Relaxed structures: Pm-3m YPd3(100) on P42/mnm MoO2(100)

5 cells of YPd3(100) on 6 of MoO2(100), with [011] along [01-1]; the film is strained by −0.1% and −4.3% in the plane and +2.3% along its normal. The learned potential PET-MAD placed the film on the substrate, for up to three pairs of terminations. DFT then relaxed up to 6 Å on each side of the interface, with the rest of the substrate held and the rest of the film rigid, and the same atoms of each slab alone.

The interface (30 Mo, 60 O, 45 Pd and 15 Y atoms), relaxed in r2SCAN+rVV10:
150
Lattice="2.7057 4.912 0 -13.5285 4.912 0 0 0 38.4" pbc="T T F"
O -12.181 5.083 7.044
O -9.476 5.083 7.044
O -6.77 5.083 7.044
O -4.064 5.083 7.044
O -1.359 5.083 7.044
O 1.347 5.083 7.044
Mo -0.004 0.019 8.384
Mo -10.827 4.931 8.384
Mo -8.121 4.931 8.384
Mo -5.415 4.931 8.384
Mo -2.71 4.931 8.384
Mo -0.004 4.931 8.384
O -9.471 3.776 9.256
O -6.766 3.776 9.256
O -4.06 3.776 9.256
O -1.354 3.776 9.256
O 1.351 3.776 9.256
O -9.471 8.688 9.256
O -2.705 1.397 9.627
O 0.001 1.397 9.627
O -10.822 6.309 9.627
O -8.117 6.309 9.627
O -5.411 6.309 9.627
O -2.705 6.309 9.627
Mo -4.059 2.443 10.8
Mo -1.354 2.443 10.8
Mo -12.177 7.355 10.8
Mo -9.471 7.355 10.8
Mo -6.765 7.355 10.8
Mo -4.06 7.355 10.8
O -8.118 3.531 11.804
O -5.412 3.531 11.804
O -2.707 3.531 11.804
O -0.001 3.531 11.804
O -10.824 8.443 11.804
O -8.118 8.443 11.804
O -1.353 1.068 12.125
O -12.176 5.98 12.125
O -9.47 5.98 12.125
O -6.764 5.98 12.125
O -4.058 5.98 12.125
O -1.353 5.98 12.125
Mo 0 0 13.216
Mo -10.823 4.912 13.216
Mo -8.117 4.912 13.216
Mo -5.411 4.912 13.216
Mo -2.706 4.912 13.216
Mo 0 4.912 13.216
O -6.789 3.824 14.248
O -4.033 3.815 14.234
O -1.359 3.847 14.216
O -9.45 3.804 14.272
O 1.384 3.821 14.259
O -9.489 8.753 14.272
O -2.705 1.352 14.578
O -10.792 6.24 14.591
O -5.421 6.229 14.617
O 0.017 1.44 14.656
O -8.117 6.317 14.693
O -2.716 6.333 14.685
Mo -1.508 2.541 15.605
Mo -12.032 7.343 15.65
Mo -3.942 2.472 15.661
Mo -6.662 7.339 15.711
Mo -9.585 7.4 15.665
Mo -4.211 7.402 15.656
O -5.391 3.528 16.593
O 0.046 3.538 16.594
O -8.144 3.631 16.733
O -2.72 3.709 16.658
O -8.1 8.398 16.713
O -10.823 8.52 16.766
O -1.394 1.257 17.025
O -12.135 5.998 17.187
O -1.312 6.018 17.191
O -9.497 6.086 17.193
O -4.13 6.139 17.174
O -6.778 5.959 17.27
Mo 0.094 4.852 17.916
Mo -5.303 4.78 18.041
Mo 2.488 4.984 18.008
Mo -10.701 4.854 18.094
Mo -8.307 4.843 18.191
Mo -2.933 4.947 18.174
O -4.029 3.475 18.905
O -1.283 3.975 18.974
O -6.764 3.776 19.111
O -6.83 8.31 19.154
O -9.602 9.072 19.214
O 1.298 4.498 19.542
Y -8.569 7.531 20.412
Y -5.241 7.474 20.579
Pd -9.909 5.296 20.707
Pd -6.857 5.168 20.839
Y -4.433 3.3 20.941
Y -0.541 4.207 20.983
Pd -3.036 5.74 20.994
Y -13.07 5.295 21.072
Pd -1.97 1.811 21.198
Pd -11.552 7.588 21.174
Pd -8.621 4.401 22.934
Pd -4.974 5.334 22.944
Pd -7.278 6.888 22.867
Pd -6.316 2.851 22.982
Pd -9.674 8.261 23.023
Pd -0.037 2.33 23.118
Pd -2.519 3.801 23.051
Pd 1.329 4.753 23.114
Pd -11.05 5.798 23.079
Pd -1.178 6.234 23.057
Pd -1.941 1.837 25.141
Y -4.384 3.319 25.115
Pd -6.791 4.801 25.098
Y -12.99 5.278 25.143
Pd -3.045 5.773 25.105
Y -9.191 6.278 25.122
Y -5.453 7.262 25.093
Pd -11.648 7.738 25.147
Pd -7.833 8.729 25.086
Y -0.596 4.303 25.159
Pd -0.03 2.344 27.19
Pd -6.253 2.834 27.186
Pd -2.465 3.816 27.186
Pd -8.688 4.308 27.19
Pd 1.323 4.799 27.186
Pd -4.9 5.291 27.19
Pd -11.123 5.781 27.186
Pd -1.112 6.273 27.19
Pd -7.335 6.764 27.186
Pd -9.77 8.238 27.19
Pd -1.925 1.854 29.268
Y -4.36 3.326 29.299
Y -0.572 4.308 29.299
Pd -6.795 4.801 29.268
Y -13.018 5.29 29.299
Pd -3.007 5.783 29.268
Y -9.23 6.273 29.299
Y -5.442 7.255 29.299
Pd -11.665 7.748 29.268
Pd -7.877 8.731 29.268
Pd -0.031 2.343 31.296
Pd -6.256 2.835 31.309
Pd -2.468 3.817 31.309
Pd -8.689 4.308 31.296
Pd 1.32 4.8 31.309
Pd -4.901 5.29 31.296
Pd -11.126 5.782 31.309
Pd -1.113 6.273 31.296
Pd -7.338 6.764 31.309
Pd -9.772 8.238 31.296

The strained slab of Pm-3m YPd3(100) alone (45 Pd and 15 Y atoms), relaxed in r2SCAN+rVV10:
60
Lattice="2.7057 4.912 0 -13.5285 4.912 0 0 0 24" pbc="T T F"
Y -4.236 3.571 6.807
Y -0.448 4.553 6.807
Y -12.895 5.536 6.807
Y -9.107 6.518 6.807
Y -5.319 7.501 6.807
Pd -1.802 2.097 7.019
Pd -10.46 4.062 7.019
Pd -6.672 5.044 7.019
Pd -2.884 6.027 7.019
Pd -11.542 7.992 7.019
Pd -3.696 1.606 8.943
Pd 0.092 2.589 8.943
Pd -6.131 3.08 8.931
Pd -2.343 4.062 8.931
Pd -8.566 4.553 8.943
Pd 1.445 5.045 8.931
Pd -4.778 5.536 8.943
Pd -11.001 6.027 8.931
Pd -7.213 7.009 8.931
Pd -9.648 8.483 8.943
Pd -1.801 2.098 11.024
Pd -10.459 4.062 11.024
Pd -6.671 5.045 11.024
Pd -2.883 6.027 11.024
Pd -11.541 7.992 11.024
Y -4.236 3.571 11.053
Y -0.448 4.554 11.053
Y -12.894 5.536 11.053
Y -9.106 6.518 11.053
Y -5.318 7.501 11.053
Pd -3.695 1.607 13.111
Pd 0.093 2.589 13.111
Pd -6.13 3.08 13.107
Pd -2.342 4.062 13.107
Pd -8.565 4.554 13.111
Pd 1.446 5.045 13.107
Pd -4.777 5.536 13.111
Pd -11 6.027 13.107
Pd -7.212 7.009 13.107
Pd -9.647 8.484 13.111
Pd -1.802 2.099 15.189
Y -4.237 3.571 15.22
Pd -10.46 4.064 15.189
Y -0.449 4.554 15.22
Pd -6.672 5.047 15.189
Y -12.895 5.536 15.22
Pd -2.884 6.029 15.189
Y -9.107 6.519 15.22
Y -5.319 7.501 15.22
Pd -11.542 7.994 15.189
Pd -3.696 1.607 17.217
Pd 0.092 2.589 17.217
Pd -6.133 3.08 17.23
Pd -2.345 4.063 17.23
Pd -8.566 4.554 17.217
Pd 1.443 5.045 17.23
Pd -4.778 5.536 17.217
Pd -11.003 6.028 17.23
Pd -7.215 7.01 17.23
Pd -9.649 8.483 17.217

The interface (30 Mo, 60 O, 45 Pd and 15 Y atoms), relaxed in r2SCAN+rVV10:
150
Lattice="2.7057 4.912 0 -13.5285 4.912 0 0 0 38.4" pbc="T T F"
O -12.181 5.083 7.05
O -9.476 5.083 7.05
O -6.77 5.083 7.05
O -4.064 5.083 7.05
O -1.359 5.083 7.05
O 1.347 5.083 7.05
Mo -0.004 0.019 8.39
Mo -10.827 4.931 8.39
Mo -8.121 4.931 8.39
Mo -5.415 4.931 8.39
Mo -2.71 4.931 8.39
Mo -0.004 4.931 8.39
O -9.471 3.776 9.262
O -6.766 3.776 9.262
O -4.06 3.776 9.262
O -1.354 3.776 9.262
O 1.351 3.776 9.262
O -9.471 8.688 9.262
O -2.705 1.397 9.634
O 0.001 1.397 9.634
O -10.822 6.309 9.634
O -8.117 6.309 9.634
O -5.411 6.309 9.634
O -2.705 6.309 9.634
Mo -4.059 2.443 10.806
Mo -1.354 2.443 10.806
Mo -12.177 7.355 10.806
Mo -9.471 7.355 10.806
Mo -6.765 7.355 10.806
Mo -4.06 7.355 10.806
O -8.118 3.531 11.81
O -5.412 3.531 11.81
O -2.707 3.531 11.81
O -0.001 3.531 11.81
O -10.824 8.443 11.81
O -8.118 8.443 11.81
O -1.353 1.068 12.131
O -12.176 5.98 12.131
O -9.47 5.98 12.131
O -6.764 5.98 12.131
O -4.058 5.98 12.131
O -1.353 5.98 12.131
Mo 0 0 13.223
Mo -10.823 4.912 13.223
Mo -8.117 4.912 13.223
Mo -5.411 4.912 13.223
Mo -2.706 4.912 13.223
Mo 0 4.912 13.223
O -9.497 3.805 14.249
O -6.745 3.828 14.24
O -4.088 3.799 14.226
O -1.331 3.835 14.232
O 1.328 3.813 14.25
O -9.45 8.747 14.251
O 0.007 1.33 14.607
O -8.123 6.238 14.621
O -2.72 6.232 14.612
O -2.699 1.422 14.673
O -10.819 6.331 14.696
O -5.416 6.325 14.693
Mo -1.199 2.507 15.64
Mo -4.188 2.445 15.669
Mo -6.619 2.497 15.673
Mo 1.237 2.451 15.686
Mo -9.319 7.414 15.677
Mo -6.885 7.366 15.69
O -2.728 3.561 16.534
O -8.157 3.537 16.615
O -10.868 8.466 16.612
O -5.368 3.7 16.656
O 0.038 3.692 16.706
O -8.079 8.616 16.698
O -1.313 1.246 17.103
O -1.366 6.041 17.222
O -9.416 6.149 17.16
O -4.015 6.133 17.151
O -6.766 6.027 17.284
O -12.195 6.057 17.28
Mo -8.198 4.808 18.031
Mo -2.814 4.774 17.978
Mo 2.602 4.834 18.004
Mo 0.178 4.981 18.114
Mo -5.222 4.929 18.187
Mo -10.614 4.951 18.176
O -3.981 3.523 18.911
O -6.73 3.876 18.925
O -9.463 8.843 18.903
O -1.338 4.014 18.995
O -9.456 3.691 19.156
O 1.36 3.774 19.177
Pd -3.503 2.181 20.623
Pd -1.228 0.45 20.66
Pd -4.774 5.733 20.675
Pd -10.949 6.37 20.669
Pd -7.13 7.171 20.732
Pd 0.088 2.844 20.82
Pd -6.168 3.19 20.826
Pd -2.204 4.713 20.806
Pd -8.568 4.887 20.768
Pd -9.568 8.806 20.937
Pd -1.743 2.406 22.82
Y -4.174 3.874 22.815
Y -0.378 4.894 22.839
Pd -6.648 5.333 22.808
Y -12.836 5.898 22.846
Y -5.311 7.787 22.841
Pd -10.418 4.383 22.898
Pd -2.844 6.36 22.888
Y -9.054 6.818 22.854
Pd -11.476 8.335 22.887
Pd -1.21 0.464 24.941
Pd -3.638 1.935 24.927
Pd 0.133 2.922 24.923
Pd -6.087 3.398 24.914
Pd -2.291 4.387 24.913
Pd -8.507 4.866 24.929
Pd -4.742 5.844 24.922
Pd -10.952 6.354 24.945
Pd -7.167 7.325 24.942
Pd -9.6 8.81 24.938
Pd -1.754 2.421 27.005
Y -7.976 2.91 27
Y -4.188 3.893 27
Pd -10.413 4.386 27.005
Y -0.4 4.875 27
Pd -6.625 5.368 27.005
Y -12.846 5.857 27
Pd -2.837 6.351 27.005
Y -9.059 6.84 27
Pd -11.495 8.315 27.005
Pd -1.213 0.455 29.122
Pd -3.647 1.928 29.102
Pd 0.141 2.91 29.102
Pd -6.083 3.402 29.122
Pd -2.295 4.384 29.122
Pd -8.518 4.875 29.102
Pd -4.729 5.858 29.102
Pd -10.953 6.349 29.122
Pd -7.165 7.331 29.122
Pd -9.6 8.805 29.102
Pd -1.755 2.419 31.012
Pd -10.413 4.384 31.012
Pd -6.625 5.366 31.012
Pd -2.837 6.349 31.012
Pd -11.495 8.313 31.012
Y -7.978 2.912 31.283
Y -4.19 3.894 31.283
Y -0.402 4.877 31.283
Y -12.848 5.859 31.283
Y -9.06 6.841 31.283

The strained slab of Pm-3m YPd3(100) alone (45 Pd and 15 Y atoms), relaxed in r2SCAN+rVV10:
60
Lattice="2.7057 4.912 0 -13.5285 4.912 0 0 0 24" pbc="T T F"
Pd -1.198 0.475 6.753
Pd -3.633 1.948 6.761
Pd 0.155 2.931 6.761
Pd -6.068 3.422 6.753
Pd -2.28 4.404 6.753
Pd -8.503 4.896 6.761
Pd -4.715 5.878 6.761
Pd -10.938 6.369 6.753
Pd -7.15 7.352 6.753
Pd -9.585 8.825 6.761
Pd -1.739 2.44 8.805
Y -7.961 2.931 8.771
Y -4.173 3.913 8.771
Pd -10.397 4.405 8.805
Y -0.386 4.896 8.771
Pd -6.609 5.387 8.805
Y -12.832 5.878 8.771
Pd -2.821 6.37 8.805
Y -9.044 6.86 8.771
Pd -11.479 8.334 8.805
Pd -1.197 0.475 10.886
Pd -3.632 1.948 10.882
Pd 0.156 2.931 10.882
Pd -6.067 3.422 10.886
Pd -2.279 4.405 10.886
Pd -8.502 4.896 10.882
Pd -4.714 5.878 10.882
Pd -10.938 6.37 10.886
Pd -7.15 7.352 10.886
Pd -9.585 8.825 10.882
Y -7.96 2.93 12.948
Y -4.172 3.912 12.948
Y -0.384 4.894 12.948
Y -12.83 5.877 12.948
Y -9.043 6.859 12.948
Pd -1.738 2.441 12.953
Pd -10.397 4.405 12.953
Pd -6.609 5.388 12.953
Pd -2.821 6.37 12.953
Pd -11.479 8.335 12.953
Pd -1.197 0.474 15.069
Pd -3.631 1.948 15.05
Pd 0.157 2.93 15.05
Pd -6.067 3.421 15.069
Pd -2.279 4.404 15.069
Pd -8.502 4.895 15.05
Pd -4.713 5.877 15.05
Pd -10.937 6.368 15.069
Pd -7.149 7.351 15.069
Pd -9.584 8.824 15.05
Pd -1.739 2.439 16.959
Pd -10.397 4.403 16.959
Pd -6.609 5.386 16.959
Pd -2.821 6.368 16.959
Pd -11.479 8.333 16.959
Y -7.962 2.931 17.23
Y -4.174 3.914 17.23
Y -0.386 4.896 17.23
Y -12.833 5.878 17.23
Y -9.044 6.861 17.23
